Relaxed structures: Pmn21 Cu3PSe4(010) on P-3m1 Ho2O2Se(0001)

1 cell of Cu3PSe4(010) on 4 of Ho2O2Se(0001), with [001] along [1-100]; the film is strained by +3.3% and −0.8% in the plane and −0.7% along its normal. The learned potential PET-MAD placed the film on the substrate, for up to three pairs of terminations. DFT then relaxed up to 6 Å on each side of the interface, with the rest of the substrate held and the rest of the film rigid, and the same atoms of each slab alone.

The interface (24 Cu, 24 Ho, 24 O, 8 P and 44 Se atoms), relaxed in r2SCAN+rVV10:
124
Lattice="0 6.5639 0 -7.5793 0 0 0 0 60.48" pbc="T T F"
O -3.79 2.188 7.7
O 0 2.188 7.7
O -5.684 5.47 7.7
O -1.895 5.47 7.7
Ho -5.686 1.093 8.275
Ho -1.896 1.093 8.275
Ho -3.791 4.375 8.275
Ho -0.001 4.375 8.275
Se -3.79 0.002 10.275
Se -0.001 0.002 10.275
Se -5.685 3.284 10.275
Se -1.895 3.284 10.275
Ho -3.794 2.187 12.275
Ho -0.004 2.187 12.275
Ho -5.689 5.468 12.275
Ho -1.899 5.468 12.275
O -5.684 1.094 12.856
O -1.895 1.094 12.856
O -3.79 4.376 12.856
O 0 4.376 12.856
O -3.79 2.188 14.548
O 0 2.188 14.548
O -5.684 5.47 14.548
O -1.895 5.47 14.548
Ho -5.684 1.094 15.11
Ho -1.895 1.094 15.11
Ho -3.79 4.376 15.11
Ho 0 4.376 15.11
Se -3.79 0 17.074
Se 0 0 17.074
Se -5.684 3.282 17.074
Se -1.895 3.282 17.074
Ho -3.79 2.188 19.039
Ho 0 2.188 19.039
Ho -5.684 5.47 19.039
Ho -1.895 5.47 19.039
O -5.684 1.094 19.6
O -1.895 1.094 19.6
O -3.79 4.376 19.6
O 0 4.376 19.6
O -3.79 2.188 21.292
O 0 2.188 21.292
O -5.684 5.47 21.292
O -1.895 5.47 21.292
Ho -5.685 1.094 21.855
Ho -1.895 1.094 21.855
Ho -3.79 4.377 21.853
Ho 0 4.376 21.854
Se -3.791 0.015 23.843
Se -0.001 0.004 23.833
Se -5.679 3.271 23.805
Se -1.902 3.271 23.805
Ho -3.791 2.214 25.806
Ho -0.002 2.223 25.752
Ho -5.682 5.419 25.797
Ho -1.901 5.419 25.798
O -3.792 4.334 26.238
O -0.002 4.346 26.255
O -5.704 1.152 26.407
O -1.879 1.152 26.407
Cu -5.761 1.204 28.428
Cu -1.831 1.202 28.43
Se -5.69 5.361 28.734
Se -1.898 5.361 28.735
Se -3.795 2.234 29.408
Se -0.006 2.092 29.639
P -3.795 4.537 29.608
Cu -0.004 4.455 29.911
Cu -3.796 1.204 31.628
Se -3.796 5.322 31.717
P -0.004 1.193 31.79
Se -0.006 5.489 32.054
Cu -1.956 4.349 32.833
Cu -5.637 4.352 32.835
Se -5.727 1.977 32.876
Se -1.863 1.975 32.875
Cu -1.864 1.119 35.15
Se -5.641 5.281 35.057
Se -1.952 5.272 35.056
Cu -5.71 1.115 35.151
Se -3.795 2.184 36.094
P -3.798 4.486 36.142
Se -0.002 2.044 36.323
Cu -0.008 4.484 36.279
Se -3.788 5.326 38.239
Cu -3.793 1.2 38.284
P -0.002 1.205 38.419
Se -0.005 5.468 38.469
Cu -5.652 4.405 39.41
Cu -1.919 4.398 39.412
Se -5.738 1.995 39.507
Se -1.846 1.999 39.505
Cu -5.71 1.115 41.746
Cu -1.864 1.119 41.744
Se -5.641 5.281 41.652
Se -1.952 5.272 41.651
Se -3.795 2.184 42.688
P -3.798 4.486 42.737
Se -0.002 2.044 42.918
Cu -0.008 4.484 42.874
Se -3.788 5.326 44.834
Cu -3.793 1.2 44.879
P -0.002 1.205 45.014
Se -0.005 5.468 45.064
Cu -5.652 4.405 46.005
Cu -1.919 4.398 46.006
Se -5.738 1.995 46.102
Se -1.846 1.999 46.1
Se -5.641 5.281 48.247
Se -1.952 5.272 48.246
Cu -5.737 1.109 48.327
Cu -1.862 1.106 48.328
Se -3.799 2.203 49.201
P -3.798 4.496 49.278
Se -0.01 2.02 49.504
Cu -0.01 4.463 49.68
Se -3.796 5.385 51.339
Cu -3.783 1.363 51.441
P 0 1.201 51.629
Cu -5.694 4.098 51.831
Cu -1.905 4.088 51.836
Se -0.01 5.47 51.904
Se -5.761 1.958 52.717
Se -1.817 1.952 52.728

The strained slab of Pmn21 Cu3PSe4(010) alone (24 Cu, 8 P and 32 Se atoms), relaxed in r2SCAN+rVV10:
64
Lattice="0 6.5639 0 -7.5793 0 0 0 0 38.4" pbc="T T F"
Se -5.634 5.241 7.076
Se -1.958 5.243 7.079
Cu -5.678 0.829 7.923
Cu -1.923 0.833 7.924
Se -3.801 2.208 7.871
P -3.796 4.512 8.157
Cu -0.005 4.577 8.334
Se -0.009 2.103 8.425
Cu -3.799 1.173 10.073
Se -3.799 5.308 10.287
P -0.007 1.212 10.496
Se -0.01 5.473 10.573
Cu -5.652 4.37 11.448
Cu -1.947 4.367 11.446
Se -5.686 1.978 11.51
Se -1.91 1.974 11.509
Se -5.643 5.293 13.678
Se -1.955 5.284 13.677
Cu -5.712 1.127 13.772
Cu -1.867 1.131 13.77
Se -3.798 2.196 14.714
P -3.801 4.498 14.763
Se -0.005 2.056 14.943
Cu -0.01 4.496 14.899
Cu -3.796 1.212 16.904
Se -3.791 5.338 16.859
P -0.005 1.218 17.04
Se -0.008 5.48 17.09
Cu -5.655 4.417 18.031
Cu -1.921 4.411 18.032
Se -5.74 2.007 18.127
Se -1.849 2.011 18.126
Se -5.643 5.293 20.272
Se -1.955 5.284 20.272
Cu -5.712 1.127 20.367
Cu -1.867 1.131 20.365
Se -3.798 2.196 21.309
P -3.801 4.498 21.358
Se -0.005 2.056 21.538
Cu -0.01 4.496 21.494
Cu -3.796 1.212 23.499
Se -3.791 5.338 23.454
P -0.005 1.218 23.635
Se -0.008 5.48 23.684
Cu -5.655 4.417 24.625
Cu -1.921 4.411 24.627
Se -5.74 2.007 24.722
Se -1.849 2.011 24.721
Cu -5.739 1.121 26.948
Cu -1.865 1.118 26.948
Se -5.643 5.293 26.867
Se -1.955 5.284 26.866
Se -3.802 2.215 27.821
P -3.801 4.508 27.898
Se -0.013 2.032 28.125
Cu -0.013 4.475 28.3
Se -3.798 5.397 29.96
Cu -3.786 1.375 30.062
P -0.003 1.213 30.25
Cu -5.697 4.11 30.451
Cu -1.907 4.1 30.456
Se -0.013 5.482 30.524
Se -5.764 1.97 31.337
Se -1.819 1.964 31.348
